Relaxed structures: Sn3Ba on amorphous HfO2

The learned potential PET-MAD made the oxide and the electrode by melting and quenching. DFT then relaxed the atoms toward forces of 0.1 eV/Å.

A periodic stack of oxide and electrode (Ba9Hf42O84Sn25), relaxed in r2SCAN:
160
Lattice="10.5 0 0 0 10.5 0 0 0 26.7545" pbc="T T T"
O 10.297 10.389 0.009
O 8.536 3.358 0.19
Hf 3.563 5.98 0.222
Hf 5.009 0.374 0.361
O 0.908 2.451 0.857
O 6.614 9.419 0.864
Hf 6.538 7.27 1.024
O 10.455 8.085 1.292
O 0.282 4.981 1.601
O 5.18 5.886 1.599
O 8.652 1.059 1.667
O 2.982 4.511 1.657
O 4.143 9.681 1.738
O 2.837 7.09 1.82
O 5.657 1.327 2.102
Hf 10.017 9.965 2.076
O 8.193 6.715 2.28
Hf 1.492 3.486 2.575
O 1.451 10.132 2.63
Hf 10.153 6.535 2.659
O 6.107 7.884 2.934
Hf 6.428 9.869 2.906
Hf 2.902 8.765 3.042
Hf 3.879 5.595 3.18
O 8.491 9.168 3.153
O 2.62 1.935 3.388
Hf 8.593 2.169 3.463
Hf 4.598 1.93 3.677
O 10.271 3.333 3.656
O 10.014 0.615 3.839
O 4.905 3.949 3.77
O 0.887 7.653 3.842
O 7.276 0.826 4.214
O 7.505 3.692 4.182
O 2.209 4.71 4.162
O 4.716 10.405 4.17
O 3.828 7.312 4.297
Hf 7.634 7.3 4.297
O 9.246 5.89 4.439
Hf 1.364 0.747 4.729
O 6.842 9.076 5.006
O 2.292 9.495 5.037
O 6.159 6.249 5.3
Hf 8.707 10.221 5.412
O 9.229 8.231 5.538
O 5.29 2.088 5.638
O 9.135 2.092 5.632
Hf 5.989 4.121 5.583
Hf 9.177 4.136 5.558
Hf 0.812 8.176 5.813
O 1.902 2.29 5.969
Hf 5.718 10.442 5.991
Hf 2.135 4.339 6.21
O 0.185 10.249 6.192
O 4.195 4.896 6.343
O 2.191 6.664 6.294
Hf 4.222 7.025 6.281
O 0.233 4.41 6.718
O 7.588 4.306 6.823
O 4.902 8.875 6.866
O 7.467 0.07 6.987
Ba 0.117 1.671 8.029
Sn 10.068 7.591 8.939
Sn 2.297 8.663 8.906
Ba 6.772 9.097 9.166
Ba 7.648 4.829 9.373
Sn 2.295 4.41 9.516
Sn 4.371 6.451 9.612
Sn 8.098 1.367 10.731
Sn 4.834 0.893 11.186
Sn 1.678 1.81 11.234
Sn 0.436 5.884 11.173
Sn 0.424 9.374 11.227
Sn 3.606 8.6 11.667
Sn 9.674 3.266 12.057
Sn 7.344 9.933 12.818
Ba 3.6 4.789 13.032
Sn 5.618 1.976 13.894
Sn 2.306 1.631 14.075
Ba 9.552 7.201 14.129
Sn 3.164 8.108 14.591
Sn 8.355 3.462 14.65
Sn 6.058 8.209 15.253
Sn 0.996 9.891 15.372
Sn 7.821 0.553 15.451
Sn 0.782 3.515 15.523
Sn 2.073 5.972 16.156
Sn 6.949 5.714 16.323
Ba 4.322 0.736 16.847
Sn 4.436 4.414 17.019
Sn 1.572 2.542 18.174
Ba 8.47 2.865 18.205
Sn 1.266 10.142 18.317
Ba 8.199 8.681 18.404
Ba 3.906 7.616 18.569
O 5.474 1.937 19.574
O 8.26 0.56 19.912
Hf 4.104 3.374 19.905
O 6.013 9.319 20.117
O 10.436 5.495 20.372
O 7.672 7.112 20.537
O 2.837 5.007 20.563
Hf 6.396 0.651 20.778
Hf 1.095 3.935 20.766
O 4.819 7.052 20.787
Hf 10.027 0.476 20.89
O 2.812 2.446 21.207
O 10.129 2.478 21.191
O 5.232 4.348 21.438
O 1.457 10.415 21.484
Hf 9.144 6.324 21.578
Hf 6.293 8.037 21.701
O 9.795 8.856 21.652
Hf 3.872 5.915 22.084
O 7.155 1.98 22.171
O 8.467 4.509 22.193
O 4.889 0.696 22.302
Hf 2.939 0.872 22.481
O 2.125 6.818 22.547
Hf 1.201 8.616 22.498
O 7.018 9.846 22.608
Hf 6.634 3.807 22.726
O 0.863 3.96 22.841
O 9.553 0.712 22.887
O 7.837 7.403 23.147
Hf 9.639 2.789 23.27
O 10.261 6.699 23.273
O 4.899 7.451 23.312
O 2.93 9.406 23.253
Hf 8.825 9.293 23.628
O 3.316 4.781 23.725
Hf 6.363 0.932 24.003
O 5.294 2.777 24.073
Hf 1.294 5.542 24.123
O 2.37 1.671 24.241
O 0.382 9.195 24.171
O 6.86 5.074 24.273
O 7.831 2.66 24.419
O 9.721 4.491 24.638
Hf 8.601 6.298 24.8
Hf 3.94 8.461 24.787
O 7.962 0.058 24.947
Hf 3.575 3.251 25.05
O 5.053 10.174 25.103
O 10.337 2.088 25.283
O 2.414 7.07 25.401
O 8.979 8.18 25.415
O 1.916 4.316 25.782
Hf 6.772 3.917 25.921
O 0.067 6.245 25.91
Hf 1.544 1.004 26.108
Hf 0.518 8.291 26.09
O 2.237 9.603 26.065
O 4.779 4.361 26.24
O 6.477 1.713 26.276
O 4.9 7.434 26.326
Hf 8.631 1.341 26.377
Hf 10.454 4.059 26.549
O 7.508 5.861 26.512
O 3.457 1.677 26.579

A periodic stack of oxide and electrode (Ba9Hf42O84Sn25), relaxed in r2SCAN:
160
Lattice="10.5 0 0 0 10.5 0 0 0 25.9962" pbc="T T T"
Hf 5.268 3.105 0.002
O 6.651 8.619 0.018
Hf 7.229 0.101 0.225
O 9.318 7.685 0.153
O 4.421 1.128 0.254
Hf 2.502 7.333 0.609
O 7.003 2.016 0.784
O 0.917 5.667 0.836
O 9.062 10.03 1.036
O 3.595 9.107 1.074
O 3.675 3.195 1.46
Hf 5.301 8.194 1.617
O 2.021 0.877 1.661
O 9.543 3.131 1.669
O 6.66 6.611 1.679
Hf 10.409 1.181 1.768
O 5.895 4.013 1.876
O 3.856 6.48 1.916
O 6.139 10.083 1.995
O 1.314 8.172 2.07
Hf 3.857 1.281 2.226
Hf 9.756 8.214 2.151
Hf 0.042 4.729 2.41
O 9.193 6.195 2.447
Hf 7.324 2.817 2.672
Hf 4.072 4.696 2.778
O 0.022 10.15 3.138
O 8.491 1.172 3.269
O 1.998 4.851 3.275
O 8.111 8.415 3.265
O 5.876 1.623 3.615
O 0.524 2.23 3.557
Hf 7.255 6.403 3.631
O 5.67 8.042 3.75
Hf 1.74 9.242 3.817
Hf 7.162 10.158 3.828
O 3.466 10.373 3.78
O 7.934 4.377 3.856
O 3.436 2.553 3.968
O 0.198 7.615 4.196
O 5.331 5.222 4.287
O 2.847 7.749 4.68
Hf 1.751 3.233 4.881
O 0.105 4.692 4.857
Hf 10.064 0.962 4.984
Hf 1.495 6.278 5.178
Hf 4.424 1.121 5.295
O 8.341 6.642 5.322
O 8.626 9.982 5.353
O 5.955 10.204 5.426
Hf 4.591 8.466 5.477
O 0.714 9.733 5.566
Hf 8.627 4.39 5.84
O 8.963 2.413 5.895
O 2.753 4.792 5.903
Hf 9.599 8.224 5.918
O 1.188 1.802 6.059
Hf 4.927 4.781 6.326
O 6.799 4.105 6.437
O 4.861 6.853 6.439
O 3.678 10.084 6.409
O 4.596 2.633 6.504
O 0.637 7.029 6.741
Ba 7.075 1.537 7.627
Ba 1.741 10.473 8.049
Sn 7.991 6.29 8.387
Sn 8.942 9.02 8.824
Ba 0.867 5.748 9.163
Sn 5.188 5.682 9.304
Sn 9.066 2.928 9.907
Sn 4.098 8.258 10.255
Sn 1.19 2.269 10.725
Sn 6.927 9.161 10.946
Sn 7.592 5.231 11.05
Sn 0.209 9.087 11.208
Sn 7.729 1.323 11.887
Sn 2.849 4.178 12.063
Sn 2.118 7.126 12.198
Ba 3.248 0.381 12.654
Sn 5.786 3.278 12.769
Sn 8.631 7.67 12.773
Ba 5.396 6.796 13.549
Ba 9.492 4.059 13.646
Sn 9.729 0.249 13.85
Sn 2.25 3.443 14.872
Sn 1.951 6.636 15.067
Sn 7.627 9.191 15.342
Sn 1.435 9.757 15.534
Sn 6.405 3.768 15.702
Sn 4.453 9.563 15.729
Sn 0.336 1.895 16.321
Sn 4.205 2.002 16.365
Sn 10.037 7.774 16.393
Sn 7.9 1.496 16.503
Ba 1.273 4.939 17.972
Ba 6.067 6.891 18.073
Ba 1.978 9.014 18.856
Hf 3.673 2.037 19.408
O 1.825 2.755 19.363
O 6.774 10.108 19.397
O 5.625 2.617 19.636
O 8.846 2.795 19.573
O 3.702 0.195 19.88
O 4.441 8.019 19.92
O 0.317 0.262 20.025
Hf 7.306 1.482 19.968
O 4.598 5.145 19.974
O 1.9 6.499 19.966
O 7.405 6.274 20.241
Hf 0.19 2.208 20.292
O 10.415 4.72 20.344
Hf 8.469 4.644 20.559
Hf 5.328 9.712 20.589
Hf 3.567 6.56 21.032
O 9.496 7.842 20.974
Hf 5.19 3.879 21.342
O 8.71 0.813 21.514
O 3.61 2.617 21.476
Hf 0.57 6.428 21.549
O 6.066 0.874 21.617
O 7.244 3.313 21.583
O 1.454 8.655 21.561
Hf 10.127 9.671 21.603
Hf 7.805 7.385 22.084
O 6.204 8.662 22.108
O 0.779 2.305 22.189
O 3.6 4.918 22.408
O 8.743 5.518 22.386
O 5.991 5.217 22.717
O 1.046 4.903 22.864
O 4.121 7.423 22.913
Hf 7.37 1.244 23.146
Hf 2.419 3.336 23.101
O 8.744 8.93 23.156
Hf 2.163 8.165 23.4
O 0.479 10.242 23.378
O 8.841 2.759 23.571
O 0.23 7.29 23.632
Hf 7.571 4.319 23.735
O 6.986 7.1 24.017
Hf 0.037 1.768 24.087
O 6.292 2.688 24.11
Hf 5.458 8.684 24.111
O 2.345 1.575 24.186
Hf 4.524 5.693 24.162
O 3.625 9.573 24.158
O 6.286 0.007 24.379
O 8.71 0.523 24.689
O 3.834 3.881 24.724
Hf 0.437 5.444 24.75
O 0.791 3.465 24.831
O 2.411 6.362 24.772
Hf 9.91 9.245 24.841
O 8.873 5.227 25.1
O 6.235 4.943 25.343
O 1.463 8.808 25.409
Hf 2.603 0.202 25.562
O 4.649 7.267 25.555
O 0.465 0.689 25.814
Hf 7.566 6.615 25.876

A periodic stack of oxide and electrode (Ba9Hf42O84Sn25), relaxed in r2SCAN:
160
Lattice="10.5 0 0 0 10.5 0 0 0 26.4766" pbc="T T T"
Hf 4.25 2.851 0.027
O 0.937 0.454 0.053
Hf 2.589 9.765 0.147
Hf 1.1 4.067 0.251
O 6.234 0.33 0.352
Hf 5.949 8.849 0.92
O 7.254 4.853 1.028
O 10.337 2.778 1.145
O 10.037 5.343 1.051
O 2.143 5.846 1.189
O 8.072 1.907 1.309
Hf 0.521 7.3 1.259
Hf 9.941 0.616 1.406
O 4.527 5.007 1.43
O 9.831 8.964 1.456
O 2.539 3.207 1.613
O 7.569 7.412 1.645
O 4.876 2.265 1.818
O 3.821 10.326 1.792
Hf 8.818 3.899 1.94
O 2.039 8.596 1.856
Hf 6.401 1.096 2.335
Hf 6.027 6.043 2.296
O 4.983 7.809 2.41
O 1.129 0.834 2.576
O 6.954 9.684 2.601
Hf 3.143 1.526 3
Hf 3.019 4.998 3.006
Hf 8.63 8.56 3.089
O 10.344 7.173 3.256
Hf 3.472 8.802 3.29
O 9.341 0.009 3.47
O 7.181 4.798 3.494
O 2.669 6.993 3.739
O 7.242 2.332 3.767
O 9.607 4.152 3.751
O 5.014 0.711 3.927
O 4.774 5.622 4.044
O 3.928 3.212 4.109
O 2.646 10.32 4.297
O 1.607 4.8 4.409
Hf 0.637 0.255 4.485
O 1.713 2.162 4.694
O 8.072 7.464 4.699
Hf 5.808 3.853 4.829
Hf 8.385 5.497 5.003
Hf 1.033 6.903 4.982
O 4.581 8.58 5.339
O 0.579 8.892 5.423
Hf 8.023 1.672 5.457
Hf 0.19 3.571 5.473
O 10.039 1.501 5.674
Hf 5.259 0.006 5.802
O 7.276 10.349 5.77
O 6.621 5.377 5.996
O 10.175 5.742 5.955
Hf 4.424 6.563 6.04
O 6.154 2.316 6.135
Hf 3.084 2.848 6.095
O 8.616 3.592 6.079
O 4.31 4.442 6.426
O 2.517 6.813 6.455
O 3.674 1.052 6.557
O 1.501 3.585 7.006
Ba 8.306 8.381 7.308
Ba 2.373 9.381 7.581
Ba 6.596 3.841 8.389
Sn 5.064 7.439 8.87
Sn 5.753 10.312 8.91
Ba 1.939 5.144 9.132
Sn 8.618 0.313 9.951
Sn 1.313 1.149 10.043
Sn 0.136 8.613 10.233
Sn 9.586 3.047 10.299
Sn 9.227 6.128 10.279
Sn 4.202 1.598 10.446
Sn 6.375 6.088 11.038
Ba 3.551 8.803 11.848
Sn 6.747 0.413 12.311
Sn 0.406 7.082 12.796
Sn 9.038 4.337 12.967
Sn 1.598 4.372 13.237
Ba 5.154 3.736 13.278
Sn 6.743 7.957 13.282
Ba 10.387 0.553 13.391
Sn 7.507 1.771 15.036
Sn 8.951 7.285 15.009
Sn 4.508 7.903 15.156
Sn 4.845 0.393 15.454
Sn 10.301 4.627 15.899
Sn 2.71 4.645 15.981
Sn 2.178 1.673 16.063
Sn 8.504 9.883 16.482
Sn 9.66 1.913 17.19
Sn 5.869 8.925 17.603
Ba 5.56 3.575 17.752
Ba 2.121 7.932 17.823
Sn 3.92 0.631 18.31
O 4.104 4.136 19.837
O 0.849 6.473 19.876
O 3.693 7.557 19.951
O 0.77 9.737 20.113
O 1.186 2.742 20.302
O 9.228 4.418 20.323
O 6.411 5.948 20.269
O 6.385 2.509 20.478
Hf 0.657 4.577 20.735
O 8.91 8.06 20.85
Hf 4.238 5.829 20.9
Hf 0.514 1.004 21.017
Hf 7.432 4.304 21.033
Hf 0.385 8 21.007
Hf 4.367 2.546 21.128
O 6.211 9.639 21.112
Hf 4.041 9.16 21.204
Hf 7.072 7.722 21.267
O 3.334 0.632 21.357
O 9.083 0.993 21.384
Hf 7.131 1.015 21.93
O 2.494 5.294 21.863
O 5.022 7.361 22.139
O 2.204 8.552 22.092
O 5.284 4.445 22.219
O 7.84 5.614 22.565
O 5.285 1.568 22.726
O 7.554 3.007 22.724
O 0.262 4.292 22.715
O 1.211 1.121 22.883
O 3.164 2.876 22.904
O 0.117 7.095 22.881
O 7.2 8.153 23.226
O 4.464 9.604 23.29
Hf 3.369 0.877 23.499
Hf 2.144 4.391 23.697
Hf 9.592 5.592 23.84
O 7.45 0.3 23.876
Hf 6.473 4.247 23.862
O 10.312 9.562 23.885
Hf 1.559 8.13 23.984
Hf 5.244 7.982 24.076
O 3.253 6.913 24.337
Hf 8.522 9.063 24.538
O 2.279 9.952 24.565
Hf 0.259 1.06 24.685
O 9.21 2.234 24.924
O 8.107 4.801 24.992
O 0.767 5.335 25.043
O 5.688 5.995 24.958
O 1.382 2.808 25.088
O 9.104 7.193 25.218
O 5.991 2.946 25.402
O 3.331 4.44 25.548
Hf 7.527 1.44 25.57
O 6.792 8.369 25.63
O 3.674 1.211 25.651
O 1.391 8.072 26.04
O 8.9 10.446 26.053
Hf 7.425 6.35 26.158
O 4.25 8.438 26.163
Hf 3.91 6.315 26.343

A periodic stack of oxide and electrode (Ba9Hf42O84Sn25), relaxed in r2SCAN:
160
Lattice="10.5 0 0 0 10.5 0 0 0 26.6411" pbc="T T T"
O 9.006 8.877 0.149
O 4.823 0.605 0.319
Hf 3.38 2.125 0.469
O 1.439 1.631 0.78
Hf 7.582 7.602 0.831
O 4.877 5.747 0.859
Hf 3.835 7.485 0.887
O 9.391 6.453 1.007
O 8.992 3.336 1.108
O 0.713 4.671 1.103
O 7.419 0.357 1.195
O 6.241 3.633 1.433
O 1.952 6.778 1.383
O 5.705 8.264 1.525
O 0.861 9.674 1.457
O 3.414 9.186 1.823
Hf 9.396 9.986 1.932
Hf 7.568 2.195 2.14
Hf 5.301 10.247 2.13
O 3.372 3.645 2.257
O 3.591 1.052 2.422
Hf 9.274 4.95 2.412
O 7.357 6.015 2.41
O 8.165 8.575 2.61
Hf 2.059 5.15 2.673
Hf 5.479 5.217 2.795
O 3.794 6.384 3.019
Hf 2.065 10.072 3.06
O 9.045 1.061 3.228
O 6.031 1.458 3.234
O 0.319 3.99 3.406
O 7.961 3.581 3.671
O 10.465 9.497 3.719
O 9.548 6.542 3.915
Hf 3.833 2.333 4.047
O 4.829 9.584 4.061
O 1.951 1.253 4.233
O 5.212 3.89 4.292
Hf 7.66 7.373 4.292
O 1.659 6.073 4.441
O 5.831 6.637 4.36
O 2.284 8.642 4.489
Hf 0.66 2.71 4.899
Hf 4.08 7.617 4.868
Hf 0.448 7.719 4.877
O 7.452 9.255 5.036
Hf 9.155 10.486 5.129
Hf 6.783 2.894 5.225
O 2.524 3.562 5.183
O 4.923 1.621 5.585
Hf 5.821 10.266 5.772
O 7.507 1.123 5.866
O 10.178 1.404 6.022
O 7.971 6.754 6.169
O 10.043 9.036 6.172
O 0.172 4.061 6.3
O 3.648 6.277 6.3
Hf 1.979 5.221 6.384
O 4.983 8.564 6.404
O 7.721 3.952 6.55
O 0.478 6.649 6.633
Hf 9.181 5.391 6.891
Ba 5.765 6.624 8.017
Ba 8.988 2.191 8.366
Ba 0.24 8.477 8.647
Sn 5.779 0.263 9.012
Sn 1.493 5.29 9.44
Sn 4.982 3.018 9.639
Sn 8.979 5.464 9.706
Sn 2.194 2.912 10.641
Sn 4.935 8.716 10.85
Sn 8.083 10.005 10.85
Sn 0.5 0.602 11.304
Sn 7.293 2.523 11.415
Sn 2.158 8.775 11.721
Ba 4.309 5.587 12.292
Ba 9.72 7.051 12.532
Ba 4.091 1.157 13.223
Sn 6.709 8.963 13.261
Sn 1.439 3.775 13.529
Sn 9.835 1.858 13.745
Sn 7.156 3.083 14.354
Sn 7.052 6.118 14.568
Sn 2.611 8.502 14.639
Sn 1.028 6.024 15.288
Sn 6.835 0.289 15.506
Sn 0.705 0.081 15.651
Sn 4.516 6.475 15.914
Sn 3.058 3.905 15.986
Sn 8.991 6.683 16.557
Sn 4.226 10.088 16.593
Sn 9.01 9.609 17.147
Ba 9.308 3.085 17.189
Sn 2.327 1.427 17.7
Ba 1.957 7.733 18.14
Ba 6.271 7.972 18.579
O 9.175 1.836 19.555
Hf 10.413 0.226 19.905
O 8.201 4.587 19.98
O 0.56 8.834 20.01
O 3.624 7.925 20.378
O 1.458 6.046 20.525
O 6.016 2.481 20.704
O 3.095 4.093 20.679
O 5.645 6.013 20.662
Hf 8.015 2.819 20.837
O 6.198 9.312 20.865
O 8.589 7.582 20.999
Hf 3.715 6.097 21.221
O 3.523 0.577 21.334
Hf 7.472 5.859 21.332
Hf 0.14 7.357 21.299
Hf 4.2 2.563 21.362
O 9.044 10.286 21.365
O 0.863 0.833 21.67
Hf 1.177 4.304 21.747
Hf 4.397 9.24 21.717
O 9.932 3.053 22.075
Hf 7.632 9.058 22.226
O 10.066 5.543 22.391
O 7.476 4.258 22.519
O 7.752 1.741 22.688
O 4.272 7.306 22.834
O 4.758 3.787 22.875
O 2.455 5.545 22.888
O 1.011 8.005 22.876
Hf 9.733 1.017 22.97
O 2.262 2.914 22.959
O 7.255 7.133 23.062
Hf 2.372 0.838 23.158
O 5.813 9.3 23.393
O 4.533 1.338 23.5
O 3.213 9.513 23.491
Hf 6.261 2.595 23.73
Hf 9.149 4.203 23.807
O 8.616 9.959 23.882
Hf 2.498 7.565 24.086
O 0.687 0.296 24.198
Hf 3.265 4.302 24.442
Hf 5.874 7.356 24.5
O 9.813 2.484 24.61
O 4.916 5.58 24.781
O 7.393 3.748 24.984
Hf 4.825 10.344 25.008
O 6.535 1.063 25.062
O 10.183 4.965 25.347
O 2.336 5.973 25.391
O 2.872 0.633 25.483
O 4.123 8.223 25.567
O 4.651 3.187 25.685
O 1.256 8.303 25.683
O 2.112 3.314 25.785
O 6.611 8.929 25.774
Hf 8.015 10.395 25.752
O 7.07 6.366 25.928
Hf 1.089 10.32 26.156
Hf 6.046 4.594 26.266
Hf 0.137 2.986 26.484
Hf 0.595 6.411 26.517
O 9.764 0.786 26.594

A periodic stack of oxide and electrode (Ba9Hf42O84Sn25), relaxed in r2SCAN:
160
Lattice="10.5 0 0 0 10.5 0 0 0 26.4663" pbc="T T T"
Hf 1.116 1.392 0.176
Hf 5.909 4.017 0.171
Hf 4.648 10.328 0.16
Hf 2.099 4.553 0.326
Hf 10.339 8.545 0.646
O 7.738 5.243 0.715
Hf 7.81 1.173 0.825
O 9.745 1.922 0.897
O 5.69 1.992 0.935
O 0.004 4.797 0.994
O 1.163 10.104 1.069
O 8.907 9.85 1.307
O 1.424 7.684 1.613
O 1.638 2.631 1.748
O 6.827 7.327 1.835
O 3.952 9.49 1.847
O 6.545 10.309 1.935
O 2.339 5.398 2.049
O 5.541 4.59 2.072
O 9.559 7.477 2.245
O 7.738 2.872 2.27
Hf 9.793 3.228 2.555
Hf 7.302 5.5 2.789
Hf 8.003 8.743 2.807
Hf 2.185 9.152 2.795
Hf 0.664 6.137 2.861
O 4.009 1.361 2.981
Hf 5.603 2.769 2.983
O 9.242 5.039 3.27
Hf 5.229 10.262 3.459
O 1.38 0.351 3.607
Hf 2.318 2.327 3.647
O 0.969 3.998 3.905
O 9.385 2.134 4.158
O 3.966 3.486 4.171
O 1.345 7.718 4.163
O 7.675 6.774 4.332
O 6.599 9.106 4.326
O 9.15 9.617 4.279
O 6.263 1.401 4.362
O 6.63 4.109 4.387
O 3.752 9.142 4.359
Hf 10.354 0.562 5.021
O 1.361 2.038 5.502
Hf 7.576 2.588 5.572
O 4.903 6.245 5.591
O 0.235 5.896 5.732
Hf 4.62 4.35 5.822
Hf 8.695 5.957 5.822
Hf 4.441 8.098 5.946
Hf 0.845 3.923 6.075
O 9.021 3.933 6.141
Hf 7.817 9.391 6.075
O 8.425 0.823 6.202
Hf 0.844 7.884 6.185
O 9.174 7.87 6.285
O 0.556 9.837 6.43
O 2.732 4.322 6.479
O 5.93 9.054 6.743
O 6.026 3.202 6.795
O 2.71 8.147 6.858
Ba 1.956 10.402 8.602
Sn 8.033 6.382 8.912
Sn 0.234 3.04 9.134
Sn 8.181 9.452 9.059
Sn 0.492 7.092 9.388
Sn 5.343 9.875 9.448
Ba 5.992 3.439 9.465
Sn 2.879 5.567 9.908
Sn 5.267 6.961 10.03
Sn 9.615 0.779 10.699
Sn 9.488 4.936 10.972
Sn 2.297 3.075 11.257
Sn 0.754 8.936 11.691
Sn 4.698 1.186 11.765
Sn 3.743 8.822 12.25
Sn 7.665 2.39 12.294
Ba 7.656 8.381 12.364
Ba 1.736 6.111 13.532
Ba 0.577 1.402 14.122
Sn 4.481 0.697 14.573
Sn 3.43 3.434 15.044
Sn 8.114 3.076 15.127
Sn 7.384 0.135 15.246
Sn 5.812 7.545 15.408
Sn 3.046 8.909 15.696
Sn 9.996 9.007 15.93
Sn 5.85 4.49 16.06
Sn 1.499 3.172 17.284
Ba 9.046 5.609 17.445
Sn 7.34 8.744 17.484
Sn 1.62 0.207 17.558
Ba 4.956 1.47 17.932
Ba 8.94 1.228 18.542
Ba 4.109 5.943 18.751
O 7.198 5.805 19.246
O 0.505 6.066 19.604
O 9.172 3.799 19.915
O 6.886 2.061 19.987
O 5.039 3.926 20.223
Hf 0.625 4.163 20.242
O 10.274 9.744 20.229
Hf 7.111 7.54 20.328
O 4.401 0.188 20.358
O 5.094 7.731 20.445
Hf 7.166 4.129 20.49
O 2.17 8.765 20.473
O 1.986 2.294 20.58
Hf 1.456 0.287 20.712
Hf 0.436 7.703 20.744
O 7.372 9.738 20.708
O 2.541 4.923 21.226
O 8.974 7.749 21.199
Hf 6.063 0.777 21.303
Hf 3.588 3.206 21.36
Hf 3.952 8.959 21.485
O 6.882 5.981 21.67
Hf 9.037 9.897 21.919
O 10.372 1.099 21.965
O 0.432 3.986 22.282
O 2.567 0.07 22.445
O 0.738 6.653 22.43
O 4.852 2.079 22.514
O 7.182 3.628 22.486
O 5.425 9.691 22.653
O 7.585 0.721 22.808
O 0.312 9.009 22.765
O 3.089 7.982 23.143
Hf 1.895 5.26 23.225
O 4.191 5.52 23.335
O 2.566 3.124 23.375
Hf 6.257 5.356 23.409
Hf 0.483 2.341 23.459
O 8.357 8.777 23.525
Hf 9.903 7.442 23.972
Hf 7.352 2.267 24.133
O 6.038 7.43 24.146
Hf 1.937 9.537 24.08
O 9.254 2.923 24.194
Hf 6.666 9.606 24.228
O 10.468 5.547 24.54
Hf 4.057 2.332 24.575
O 5.724 3.54 24.561
O 0.814 0.671 24.697
O 7.805 5.538 24.707
O 5.427 0.824 24.824
Hf 4.051 7.098 24.781
O 2.465 5.878 25.249
O 0.726 8.313 25.2
O 7.833 0.541 25.382
O 3.518 9.011 25.446
O 0.944 3.223 25.535
Hf 9.313 4.424 25.745
O 8.927 7.617 25.88
O 3.117 1.085 25.956
O 5.287 5.932 26.039
O 7.661 3.013 26.055
O 6.114 8.972 26.106
O 3.816 3.611 26.227
Hf 7.028 7.028 26.257
